Relaxed surfaces of Mo2O3 (Ia-3)

Miller indices refer to the conventional cell with roughly a = 10.0 Å. A slab's termination, or an adsorbate's site, needn't be the most stable one. Unless it was free, the lattice is the bulk crystal's, which may come from another functional.

A (110) slab (32 Mo and 48 O atoms), relaxed in r2SCAN+U with the first 33 atoms held:
80
Lattice="8.6436 0 0 2.9522 8.1264 0 0 0 27.5563" pbc="T T F"
Mo 1.546 0.618 11.133
Mo 7.307 4.655 11.087
O 8.125 1.034 11.226
O 6.044 2.873 11.233
O 3.699 0.677 11.276
Mo 10.234 7.169 11.356
O 3.68 3.934 12.538
O 6.335 5.837 12.538
Mo 1.525 4.124 12.59
O 6.032 0.041 12.824
Mo 7.071 1.923 12.863
O 8.111 3.805 12.901
Mo 4.226 5.986 12.863
Mo 6.926 7.849 13.135
O 10.759 6.136 13.187
O 4.771 8.039 13.187
O 1.8 3.169 14.449
Mo 6.861 4.804 14.369
O 8.099 0.973 14.492
O 6.018 2.812 14.499
Mo 3.952 3.228 14.592
Mo 9.788 7.317 14.638
O 3.668 1.149 14.75
O 4.772 5.215 14.794
O 7.706 6.696 14.789
Mo 1.515 1.057 14.93
Mo 7.234 2.066 16.147
O 10.521 5.951 16.061
O 7.791 4.155 16.154
O 6.246 0.227 16.437
Mo 9.92 3.918 16.402
O 4.951 7.61 16.367
Mo 7.075 7.982 16.402
O 7.658 7.297 7.437
O 5.389 4.947 7.493
O 7.483 1.246 7.582
Mo 4.094 3.438 7.689
O 9.47 5.265 7.748
Mo 9.79 7.284 7.669
Mo 0.791 1.085 7.799
O 2.042 2.65 7.8
O 3.163 7.178 7.79
Mo 7.452 5.288 7.942
O 4.807 1.974 8.907
Mo 4.492 6.23 9.034
O 2.109 0.194 9.092
O 7.926 3.612 9.309
Mo 10.022 3.99 9.317
Mo 7.155 8.073 9.286
O 3.518 4.371 9.387
Mo 6.967 1.776 9.541
O 9.26 7.878 9.59
O 6.563 6.004 9.663
Mo 3.99 2.763 10.816
O 9.379 5.292 10.943
O 3.675 6.76 10.923
O 1.842 2.692 10.993
Mo 3.945 5.769 16.623
O 3.401 3.683 16.659
O 9.312 1.884 16.776
Mo 9.694 6.807 17.897
O 3.439 1.142 18.039
O 6.404 2.615 18.003
O 7.573 6.658 17.983
Mo 1.426 0.505 18.248
Mo 7.27 4.602 18.251
O 9.428 4.713 18.322
O 5.179 4.979 18.294
O 3.125 6.838 18.345
Mo 4.296 3.025 18.52
Mo 4.371 0.033 19.555
O 9.327 7.903 19.626
O 9.11 1.594 19.801
Mo 6.997 1.804 19.818
O 3.019 4.091 19.835
Mo 4.198 5.883 19.791
O 5.305 7.568 19.811
Mo 9.763 3.451 19.852
O 7.677 3.786 20.13
O 4.946 1.923 20.183

A (321) slab (64 Mo and 96 O atoms, net moment 4 μB), relaxed in r2SCAN+U with the first 66 atoms held:
160
Lattice="8.646 0 0 -2.9532 21.4434 0 0 0 26.4743" pbc="T T F"
O 5.251 1.819 11.139
O 5.484 17.413 11.144
Mo -1.111 17.882 11.147
Mo 7.375 1.49 11.212
Mo 1.576 12.212 11.212
O 0.853 1.162 11.286
Mo 4.263 6.542 11.278
O 6.314 7.012 11.281
O 2.115 6.696 11.438
O 3.692 12.447 11.491
Mo 4.234 10.342 11.596
O 0.995 20.913 11.576
O 2.08 10.164 11.666
O 3.43 15.604 11.735
O 5.053 4.605 11.804
O -0.796 15.946 11.922
O 6.3 10.154 11.97
Mo 7.136 5.191 12.108
Mo 1.363 15.883 12.083
O 3.69 19.17 12.185
Mo -1.098 20.985 12.183
O 7.918 3.247 12.325
Mo 4.725 14.008 12.453
Mo 7.374 8.378 12.553
Mo 1.575 19.1 12.553
Mo 1.378 2.748 12.654
O -1.815 13.509 12.782
Mo 4.247 17.214 12.924
O -0.54 19.029 12.922
Mo 4.74 0.873 13.024
Mo -1.033 11.565 12.999
O -0.197 6.602 13.137
O 6.899 0.81 13.184
O 1.05 12.151 13.303
O 2.673 1.152 13.372
O 4.023 6.591 13.441
Mo 1.869 6.414 13.511
O 2.155 17.287 13.531
O 2.411 4.309 13.616
O 3.988 10.06 13.669
O -0.211 9.744 13.826
Mo 1.84 10.213 13.829
O 5.25 15.593 13.821
Mo 4.527 4.544 13.894
Mo -1.272 15.265 13.894
O 0.852 14.937 13.968
Mo 4.261 20.317 13.959
O -2.334 20.787 13.963
O 2.114 20.471 14.12
O 6.643 4.778 14.173
O 5.032 2.496 14.348
Mo 7.185 2.673 14.278
O 3.946 13.244 14.258
O 6.382 7.935 14.417
O 5.051 18.379 14.486
O 2.155 8.278 14.604
O 0.606 2.486 14.652
Mo 4.315 8.214 14.764
Mo -1.512 18.965 14.79
O 6.641 11.501 14.867
Mo 1.854 13.316 14.865
O -0.73 17.021 15.007
Mo 7.677 6.339 15.135
Mo 1.68 0.709 15.235
Mo 4.526 11.431 15.235
Mo 1.376 16.523 15.336
Mo 4.978 17.93 7.24
O 4.247 7.48 7.319
O 6.94 5.98 7.898
O 5.679 0.787 8.092
Mo 5.004 5.95 8.148
O 5.584 16.102 8.101
O 1.091 0.486 8.202
O 5.302 19.745 8.249
Mo 7.669 0.303 8.292
Mo -1.15 15.885 8.344
O 0.953 16.119 8.32
O 1.068 3.771 8.502
O 6.706 9.032 8.557
Mo 7.562 4.096 8.651
Mo 4.751 8.759 8.653
O -0.684 14.003 8.715
Mo 1.461 14.182 8.747
O 3.453 14.55 8.708
Mo -1.248 20.016 8.67
O 5.589 4.027 8.822
O 1.033 7.176 8.997
O -0.889 17.89 8.987
Mo 1.308 18.001 8.995
O 0.837 20.144 8.973
O 2.134 12.198 9.21
O 3.333 1.756 9.259
O 7.875 2.165 9.321
O 3.351 17.823 9.32
Mo 1.433 2.093 9.405
Mo 7.644 7.256 9.376
O 3.619 5.432 9.514
Mo 4.098 12.838 9.496
Mo 4.77 0.295 9.625
O 4.959 10.82 9.609
Mo 4.423 16.007 9.838
Mo 1.548 5.325 9.865
Mo 7.005 10.384 10.022
O 3.878 21.156 10.086
Mo 4.22 3.438 10.249
O -0.533 5.317 10.225
Mo 4.64 19.186 10.278
Mo 1.708 8.481 10.479
O 3.885 8.482 10.484
O 5.496 14.237 10.467
O -1.889 19.815 10.62
O -0.294 8.839 10.727
Mo -1.085 14.101 10.765
O 1.051 14.217 10.787
O 2.134 3.497 10.877
O -0.558 11.957 10.919
O 1.049 17.747 10.99
O 1.133 5.842 15.443
Mo 7.17 9.521 15.619
O 2.425 11.327 15.621
Mo 1.852 3.895 15.717
O -1.79 14.584 15.82
Mo 4.663 14.62 15.766
O -0.198 20.343 15.839
O 3.916 4.463 15.943
O 5.291 9.63 16.057
O 2.601 14.908 16.077
O 4.044 20.35 16.105
O -0.308 8.064 16.204
O 2.362 18.171 16.229
Mo 1.913 20.285 16.158
O 6.878 2.472 16.382
O 2.697 2.058 16.494
O 3.804 7.139 16.489
Mo 1.731 7.652 16.529
O 0.511 12.919 16.471
Mo 4.405 18.233 16.452
Mo 4.719 2.555 16.585
Mo -1.559 12.64 16.575
O 5.006 12.801 16.758
Mo -1.637 16.478 16.811
O -2.096 18.57 16.865
O 0.674 0.266 17.015
O 5.02 16.333 16.977
Mo 5.028 5.682 17.09
O 7.004 5.651 17.051
O -0.78 10.732 17.119
O 5.166 0.581 17.165
Mo 1.199 10.84 17.173
O 0.429 16.166 17.218
Mo 7.246 0.636 17.266
O 0.92 3.692 17.586
O 1.945 9.231 17.728
Mo 0.968 14.399 17.696
Mo -1.001 20.22 17.83
Mo 7.468 3.76 17.868
O 5.37 3.856 18.095
Mo 1.345 1.823 18.207
O 7.978 1.881 18.739
O -0.916 21.428 19.186

A (321) slab (64 Mo and 96 O atoms, net moment 4 μB), relaxed in r2SCAN+U with the first 67 atoms held:
160
Lattice="8.646 0 0 -2.9532 21.4434 0 0 0 26.5747" pbc="T T F"
O 1.036 17.728 11.087
O 5.251 1.819 11.239
O 5.484 17.413 11.244
Mo -1.111 17.882 11.248
Mo 7.375 1.49 11.313
Mo 1.576 12.212 11.313
O 0.853 1.162 11.387
Mo 4.263 6.542 11.378
O 6.314 7.012 11.381
O 2.115 6.696 11.539
O 3.692 12.447 11.592
Mo 4.234 10.342 11.697
O 0.995 20.913 11.676
O 2.08 10.164 11.766
O 3.43 15.604 11.835
O 5.053 4.605 11.904
O -0.796 15.946 12.023
O 6.3 10.154 12.07
Mo 7.136 5.191 12.209
Mo 1.363 15.883 12.183
O 3.69 19.17 12.285
Mo -1.098 20.985 12.283
O 7.918 3.247 12.425
Mo 4.725 14.008 12.553
Mo 7.374 8.378 12.654
Mo 1.575 19.1 12.654
Mo 1.378 2.748 12.754
O -1.815 13.509 12.882
Mo 4.247 17.214 13.024
O -0.54 19.029 13.022
Mo 4.74 0.873 13.125
Mo -1.033 11.565 13.099
O -0.197 6.602 13.238
O 6.899 0.81 13.285
O 1.05 12.151 13.403
O 2.673 1.152 13.472
O 4.023 6.591 13.542
Mo 1.869 6.414 13.611
O 2.155 17.287 13.631
O 2.411 4.309 13.716
O 3.988 10.06 13.769
O -0.211 9.744 13.926
Mo 1.84 10.213 13.93
O 5.25 15.593 13.921
Mo 4.527 4.544 13.995
Mo -1.272 15.265 13.995
O 0.852 14.937 14.069
Mo 4.261 20.317 14.06
O -2.334 20.787 14.063
O 2.114 20.471 14.22
O 6.643 4.778 14.274
O 5.032 2.496 14.448
Mo 7.185 2.673 14.379
O 3.946 13.244 14.358
O 6.382 7.935 14.517
O 5.051 18.379 14.586
O 2.155 8.278 14.705
O 0.606 2.486 14.752
Mo 4.315 8.214 14.865
Mo -1.512 18.965 14.891
O 6.641 11.501 14.967
Mo 1.854 13.316 14.965
O -0.73 17.021 15.107
Mo 7.677 6.339 15.235
Mo 1.68 0.709 15.336
Mo 4.526 11.431 15.336
Mo 1.376 16.523 15.436
Mo 4.961 17.931 7.335
O 4.233 7.528 7.497
Mo 5.121 2.38 7.561
O 5.655 0.598 7.955
Mo 4.913 5.82 8.039
O 6.852 5.992 8.035
O 1.089 0.469 8.22
O 5.568 16.104 8.196
O 5.258 19.765 8.323
Mo 7.739 0.351 8.366
O 1.099 3.956 8.409
Mo -1.17 15.867 8.447
O 0.925 16.093 8.408
Mo 7.658 4.112 8.62
Mo 4.632 9.001 8.679
O 6.625 8.998 8.722
Mo -1.271 19.997 8.746
O 5.592 3.825 8.824
O -0.701 13.979 8.812
Mo 1.444 14.176 8.841
O 3.432 14.577 8.793
O 0.79 20.055 8.897
O 3.503 1.842 9.135
O 0.984 7.209 9.077
O -0.912 17.863 9.094
Mo 1.288 17.994 9.08
O 2.133 12.187 9.308
Mo 1.442 2.15 9.441
O 7.906 2.211 9.424
O 3.343 17.832 9.417
Mo 7.597 7.24 9.543
O 3.682 5.43 9.592
Mo 4.079 12.883 9.604
O 4.978 10.918 9.744
Mo 4.721 0.178 9.813
Mo 1.553 5.35 9.899
Mo 4.412 16.022 9.934
Mo 7.007 10.384 10.132
O 3.895 21.177 10.149
O -0.532 5.296 10.312
Mo 4.189 3.417 10.411
Mo 4.637 19.201 10.359
O 3.899 8.492 10.542
Mo 1.711 8.48 10.572
O 5.493 14.254 10.571
O -1.896 19.813 10.718
O -0.294 8.831 10.828
Mo -1.087 14.101 10.86
O 1.049 14.214 10.885
O 2.135 3.534 10.954
O -0.555 11.96 11.022
O 1.133 5.85 15.543
Mo 7.172 9.528 15.724
O 2.461 11.329 15.69
Mo 1.846 3.907 15.815
Mo 4.658 14.679 15.809
O 2.77 15.026 15.934
O 3.914 4.471 16.04
O -1.776 14.726 15.962
O -0.204 20.331 15.957
O 5.288 9.636 16.157
O 4.05 20.331 16.22
O -0.318 8.064 16.308
O 2.364 18.179 16.33
Mo 1.917 20.284 16.259
O 6.874 2.482 16.482
Mo -1.399 12.716 16.525
O 0.539 12.931 16.509
Mo 4.388 18.198 16.544
O 2.693 2.063 16.589
O 3.807 7.154 16.593
Mo 1.731 7.694 16.644
Mo 4.715 2.564 16.685
O 5.076 12.996 16.676
Mo -1.488 16.516 16.92
O 5.051 16.292 17.001
O -2.077 18.482 16.961
O 0.674 0.26 17.12
Mo 5.02 5.693 17.191
O 6.997 5.656 17.151
O -0.807 10.792 17.18
Mo 1.173 10.928 17.221
O 5.166 0.588 17.252
O 0.278 16.274 17.292
Mo 7.24 0.641 17.359
O 0.914 3.701 17.684
O 1.925 9.288 17.787
Mo -1.034 20.231 17.935
Mo 7.461 3.77 17.968
O 5.364 3.861 18.194
Mo 1.345 1.837 18.301
O 7.975 1.881 18.827
O 2.08 0.02 19.267

A (312) slab (64 Mo and 96 O atoms, net moment 4 μB), relaxed in r2SCAN+U with the first 61 atoms held:
160
Lattice="8.646 0 0 2.9475 21.4472 0 0 0 25.8113" pbc="T T F"
Mo 1.919 9.312 10.901
O 9.331 20.254 10.896
O 5.104 20.642 10.942
O 0.619 4.447 11.017
O 4.001 9.97 10.964
Mo 7.264 20.644 11.114
Mo 7.214 4.011 11.19
Mo 4.327 14.785 11.208
O 5.067 4.213 11.282
Mo 7.2 0.746 11.395
O 6.898 11.341 11.439
O 5.361 16.592 11.514
Mo 1.68 6.191 11.684
Mo 7.477 16.914 11.684
O 5.108 1.041 11.93
O 9.592 17.237 11.855
Mo 4.805 11.636 11.974
O 6.939 8.168 12.087
Mo 4.792 8.371 12.179
Mo 10.626 19.044 12.161
Mo 7.689 13.185 12.255
O 8.004 2.412 12.405
O 2.74 7.934 12.352
O 9.849 13.187 12.427
Mo 1.441 3.07 12.468
O 5.622 13.574 12.473
O 9.593 9.954 12.657
Mo 10.135 15.325 12.742
O 4.086 18.705 12.653
O 11.15 21.027 12.834
O 2.754 4.763 12.892
O 7.981 15.186 12.873
Mo 7.478 10.027 13.025
Mo 4.628 20.751 13.025
O 6.974 4.868 13.178
O 3.555 15.291 13.158
O 6.752 20.474 13.217
Mo 4.82 4.729 13.308
O 2.223 1.349 13.398
O 5.362 10.1 13.393
O 9.333 6.48 13.578
O 5.106 6.867 13.623
Mo 4.868 16.984 13.583
O 6.951 17.642 13.645
O 3.569 12.12 13.699
Mo 7.266 6.869 13.795
Mo 4.329 1.01 13.889
Mo 10.163 11.683 13.872
O 8.016 11.886 13.963
Mo 1.504 8.418 14.076
O 9.847 19.013 14.12
O 5.363 2.817 14.196
Mo 7.478 3.14 14.366
Mo 4.629 13.863 14.366
O 0.948 3.462 14.536
O 8.058 8.713 14.611
Mo 7.755 19.308 14.656
Mo 1.982 5.269 14.842
O 9.888 15.841 14.769
Mo 7.741 16.043 14.86
Mo 10.638 20.858 14.936
O 7.163 3.391 7.252
O 8.702 10.901 7.635
O 6.495 16.069 7.663
O 1.013 5.28 7.769
Mo 7.669 5.181 7.853
O 3.96 10.85 7.859
Mo 4.37 16.447 8.044
O 2.5 16.527 8.018
O 7.957 7.259 8.086
Mo 1.822 10.858 8.092
Mo 7.819 1.954 8.329
O 1.108 2.207 8.336
O 2.188 12.769 8.323
O 6.296 12.632 8.494
Mo 4.308 12.739 8.545
O 5.183 18.243 8.521
Mo 1.282 7.116 8.578
Mo 7.173 17.695 8.603
O 9.114 18.404 8.578
O 3.937 3.741 8.817
O 2.399 8.947 8.814
Mo 6.95 14.542 9.002
Mo 4.567 9.322 9.054
O 4.859 14.744 9.131
Mo 10.224 19.947 9.112
Mo 1.907 3.964 9.207
O 6.573 9.555 9.266
Mo 7.634 11.338 9.411
O 3.98 0.479 9.464
Mo 1.87 0.736 9.631
O 8.468 0.281 9.714
Mo 4.651 5.5 9.727
O 6.815 5.463 9.711
Mo 10.101 16.862 9.709
O 2.652 5.906 9.837
O 8.106 16.146 9.776
O 6.639 2.269 9.946
Mo 7.152 7.699 9.984
O 9.727 10.99 10.006
O 8.215 13.365 10.146
O 5.008 7.502 10.217
O 2.754 18.661 10.171
Mo 4.505 2.339 10.276
Mo 10.311 13.078 10.334
O 9.25 7.665 10.47
O 3.763 12.827 10.56
Mo 4.836 18.547 10.602
O 6.952 18.635 10.561
O 2.415 2.454 10.67
O 2.233 15.12 10.7
O 2.328 10.091 15.101
Mo 4.411 10.769 15.15
O 5.613 15.639 15.083
O 4.158 20.85 15.085
O 8.568 21.233 15.147
O 7.986 1.426 15.413
O 4.119 4.872 15.389
O 3.976 17.684 15.363
Mo 1.489 1.508 15.469
O 2.569 7.216 15.466
O 5.729 12.424 15.587
Mo 4.642 6.952 15.724
Mo 10.489 17.731 15.723
O 3.532 1.597 15.787
O 9.969 12.541 15.812
O 6.752 6.678 15.906
Mo 7.832 12.5 15.942
O 5.215 9.042 16.031
O 3.634 14.181 16.145
O 8.421 17.742 16.067
Mo 4.98 3.045 16.222
O 8.148 14.497 16.185
Mo 10.288 14.537 16.268
O 7.035 3.783 16.406
O 6.448 19.611 16.358
Mo 4.329 19.346 16.538
Mo 7.31 8.793 16.647
O 10.896 19.609 16.595
O 1.286 5.353 16.832
O 8.346 10.597 16.804
Mo 4.429 16.055 16.847
Mo 8.019 5.56 16.952
Mo 1.732 10.74 16.996
O 2.499 16.292 17.124
Mo 7.657 21.331 17.072
O 3.908 11.078 17.236
Mo 7.817 1.994 17.377
O 0.911 1.269 17.48
O 5.724 1.674 17.538
Mo 1.957 7.319 17.461
Mo 5.121 12.967 17.524
Mo 6.927 17.963 17.526
O 8.624 7.473 17.564
O 4.081 7.266 17.715
Mo 4.453 9.199 17.939
O 4.895 17.776 17.854
O 5.404 14.899 18.019
O 2.329 9.194 18.192
O 6.222 9.16 18.415

A (211) slab (48 Mo and 72 O atoms, net moment 2 μB), relaxed in r2SCAN+U with the first 42 atoms held:
120
Lattice="8.646 0 0 -0.0019 14.0334 0 0 0 27.6157" pbc="T T F"
Mo 1.919 6.728 11.972
O 8.201 10.84 12.009
Mo 1.68 3.515 12.144
Mo 1.679 10.532 12.144
O 8.002 13.702 12.13
O 4.001 7.362 12.159
Mo 1.441 0.302 12.316
O 3.803 10.224 12.279
O 6.939 5.379 12.918
O 6.898 8.617 12.887
O 2.221 12.468 12.901
Mo 4.792 5.561 13.046
O 2.754 1.883 13.057
O 2.74 5.099 13.132
Mo 4.327 12.042 13.319
O 6.974 1.931 13.357
Mo 4.82 1.77 13.459
Mo 4.805 8.804 13.469
O 0.947 7.023 13.818
Mo 7.689 10.271 14.041
O 5.361 13.757 13.964
O 0.687 3.437 14.058
Mo 7.478 0.008 14.193
O 5.106 3.809 14.177
Mo 7.478 7.024 14.193
O 1.203 10.24 14.21
Mo 7.266 3.777 14.346
O 5.622 10.612 14.329
O 0.948 0.291 14.422
O 5.362 7.026 14.569
Mo 1.504 5.245 14.917
Mo 1.489 12.279 14.927
O 7.981 12.118 15.03
Mo 1.982 2.007 15.068
Mo 1.517 8.488 15.341
O 3.569 8.95 15.254
O 3.555 12.166 15.33
O 4.088 1.581 15.486
O 8.058 5.432 15.499
O 8.016 8.67 15.469
O 2.506 3.825 16.107
Mo 4.868 13.747 16.07
O 7.199 1.499 7.219
O 1.16 0.253 8.126
Mo 7.547 3.115 8.129
Mo 7.862 11.038 8.066
Mo 7.883 13.926 8.124
O 0.922 3.352 8.195
Mo 8.007 7.25 8.308
O 7.807 5.202 8.751
O 4.055 12.357 8.819
O 3.935 1.682 8.861
O 8.641 9.162 8.98
Mo 1.98 12.589 9.05
Mo 1.221 5.011 9.245
Mo 1.902 1.799 9.315
O 4.03 8.863 9.303
O 8.618 12.311 9.448
Mo 2.023 8.803 9.492
O 6.635 0.001 9.708
O 2.462 6.688 9.872
O 6.415 10.469 9.978
Mo 4.507 14.028 9.995
Mo 4.638 3.193 10.109
O 6.804 3.174 10.083
O 2.215 10.808 10.135
Mo 4.572 7.102 10.175
Mo 4.378 10.788 10.19
O 2.635 3.631 10.257
O 6.651 7.279 10.359
O 2.432 0.036 10.458
Mo 7.125 5.236 10.799
O 4.996 5.094 10.945
Mo 7.655 9.054 10.923
Mo 7.12 12.248 10.911
Mo 7.229 1.44 11.23
O 0.62 1.943 11.178
O 0.585 5.197 11.206
O 5.101 1.611 11.341
O 1.134 8.576 11.355
O 5.042 12.455 11.392
Mo 4.643 3.535 16.227
O 2.33 6.706 16.222
Mo 4.661 10.545 16.213
O 6.912 0.383 16.25
O 6.768 3.338 16.43
Mo 4.407 7.362 16.427
O 1.214 1.653 16.958
O 5.174 5.501 17.003
O 1.146 12.484 17
O 5.721 8.889 17.212
Mo 7.667 12.633 17.222
O 5.566 12.133 17.349
O 1.316 8.922 17.442
Mo 7.834 8.882 17.493
Mo 7.782 1.819 17.581
Mo 7.269 5.048 17.576
O 3.88 0.052 17.889
O 8.296 6.763 17.855
O 3.638 10.457 18.008
Mo 1.965 3.267 18.146
O 8.134 10.769 18.117
O 4.126 3.278 18.229
O 0.058 3.681 18.191
Mo 1.705 6.905 18.177
Mo 1.593 10.853 18.159
Mo 1.746 0.049 18.265
O 3.822 7.358 18.54
O 8.355 0.044 18.562
O 6.238 1.906 18.926
Mo 4.355 5.281 18.871
O 2.29 5.121 18.977
Mo 4.802 9.202 19.122
Mo 4.389 12.319 19.11
O 6.371 5.025 19.191
Mo 4.571 1.401 19.258
O 2.43 1.796 19.317
O 2.44 12.356 19.32
O 4.962 10.717 20.22
O 4.813 13.781 20.255

A (312) slab (64 Mo and 96 O atoms, net moment 2 μB), relaxed in r2SCAN+U with the first 62 atoms held:
160
Lattice="8.646 0 0 2.9475 21.4472 0 0 0 25.9966" pbc="T T F"
O 7.918 7.451 10.901
O 2.411 16.203 10.897
Mo 7.615 1.64 11.087
O 1.052 2.297 11.149
O 6.382 12.582 11.082
O 2.155 12.97 11.127
O 9.263 18.222 11.203
Mo 4.315 12.971 11.299
Mo 1.378 7.112 11.393
Mo 7.212 17.786 11.376
O 5.065 17.988 11.467
O 3.948 3.669 11.624
Mo 7.199 14.521 11.58
O 2.411 8.92 11.699
Mo 4.527 9.242 11.87
Mo 10.324 19.966 11.87
O 6.643 9.564 12.04
O 5.106 14.816 12.115
Mo 1.856 3.963 12.16
O 3.989 0.496 12.273
Mo 7.677 11.372 12.346
Mo 1.842 0.699 12.364
Mo 4.74 5.513 12.44
O 8.437 0.262 12.537
O 6.899 5.514 12.612
O 8.002 16.187 12.591
O 2.673 5.902 12.658
Mo 10.085 16.844 12.653
O 6.643 2.281 12.842
O 9.783 11.033 12.838
Mo 7.185 7.652 12.927
O 8.201 13.355 13.019
O 5.032 7.514 13.058
O 2.752 18.538 13.077
Mo 4.528 2.355 13.211
Mo 10.325 13.078 13.211
O 9.252 7.618 13.344
O 3.803 12.802 13.402
O 6.972 18.643 13.363
Mo 4.818 18.504 13.494
O 2.413 2.428 13.579
O 2.221 15.123 13.583
Mo 1.919 9.312 13.768
O 4.001 9.97 13.83
O 9.331 20.254 13.763
O 5.104 20.642 13.809
O 0.619 4.447 13.884
Mo 7.264 20.644 13.981
Mo 7.214 4.011 14.057
O 5.067 4.213 14.148
Mo 4.327 14.785 14.075
Mo 7.2 0.746 14.261
O 6.898 11.341 14.306
O 5.361 16.592 14.381
Mo 1.68 6.191 14.551
Mo 7.477 16.914 14.551
O 9.592 17.237 14.722
O 5.108 1.041 14.797
Mo 4.805 11.636 14.841
O 6.939 8.168 14.954
Mo 4.792 8.371 15.045
Mo 10.626 19.044 15.028
O 7.161 17.071 7.384
Mo 4.903 1.568 7.576
O 5.67 3.428 7.728
O 3.523 8.39 7.854
O 1.055 3.133 8.001
Mo 7.587 18.845 7.967
O 9.591 19.03 7.987
Mo 1.397 8.767 8.234
O 8.175 8.864 8.2
O 7.83 20.965 8.229
Mo 7.677 3.167 8.25
O 7.869 5.182 8.488
Mo 7.804 15.63 8.512
O 9.719 15.965 8.536
O 2.22 10.563 8.708
O 3.328 4.946 8.756
Mo 1.319 5.014 8.764
Mo 4.206 10.017 8.792
O 6.15 10.731 8.752
Mo 9.878 20.879 8.752
O 8.158 1.112 9.042
Mo 1.676 1.395 9.035
O 3.9 17.471 8.979
Mo 3.966 6.869 9.192
O 1.867 7.046 9.294
Mo 7.26 12.255 9.293
O 3.849 1.787 9.364
Mo 10.523 17.716 9.414
Mo 4.743 3.741 9.628
O 3.981 14.256 9.642
Mo 10.518 14.498 9.823
Mo 7.14 9.183 9.897
O 8.472 14.04 9.918
Mo 4.628 19.239 9.868
O 6.798 19.174 9.855
O 5.145 8.473 9.95
O 11.266 19.664 10.001
O 6.824 3.299 10.135
O 6.641 16.045 10.113
Mo 7.13 21.328 10.248
O 5.263 5.716 10.335
O 8.449 10.993 10.354
O 5.017 21.195 10.435
Mo 7.367 5.407 10.496
Mo 4.498 16.108 10.46
O 9.226 21.408 10.637
O 3.999 10.967 10.742
O 0.807 5.164 10.771
Mo 1.884 10.867 10.793
Mo 7.699 13.107 15.155
O 8.014 2.417 15.294
Mo 1.454 3.109 15.324
O 2.664 7.952 15.29
O 9.838 13.202 15.253
O 5.621 13.606 15.353
O 9.629 10.006 15.521
O 7.995 15.186 15.597
O 4.125 18.654 15.58
O 11.213 20.989 15.648
Mo 10.121 15.264 15.651
O 2.768 4.76 15.811
Mo 7.472 10.031 15.93
Mo 4.635 20.739 15.906
O 7.013 4.885 15.99
Mo 4.888 4.894 16.087
O 5.41 10.079 16.138
O 3.573 15.321 16.066
O 6.747 20.466 16.09
O 2.245 1.381 16.214
O 9.358 6.435 16.349
O 5.218 6.831 16.439
O 3.508 12.238 16.442
Mo 5.024 16.86 16.415
Mo 7.34 6.891 16.494
Mo 10.175 11.634 16.649
O 7.049 17.578 16.586
Mo 4.335 1.159 16.826
O 8.049 11.892 16.78
O 5.34 2.973 16.976
Mo 1.538 8.527 17.043
O 9.899 19.153 17.005
Mo 4.549 13.823 17.076
Mo 7.381 3.09 17.168
Mo 7.995 19.378 17.176
O 8.214 8.593 17.314
O 0.895 3.433 17.407
Mo 7.816 15.79 17.558
Mo 10.582 21.117 17.635
Mo 1.915 5.419 17.654
O 9.581 15.14 17.667
O 5.702 15.512 17.741
O 8.605 21.294 17.76
O 2.105 10.065 17.866
O 4.063 21.061 17.897
Mo 1.458 1.552 18.11
O 7.996 1.54 18.372
O 2.128 7.087 18.423
O 3.232 1.582 18.582
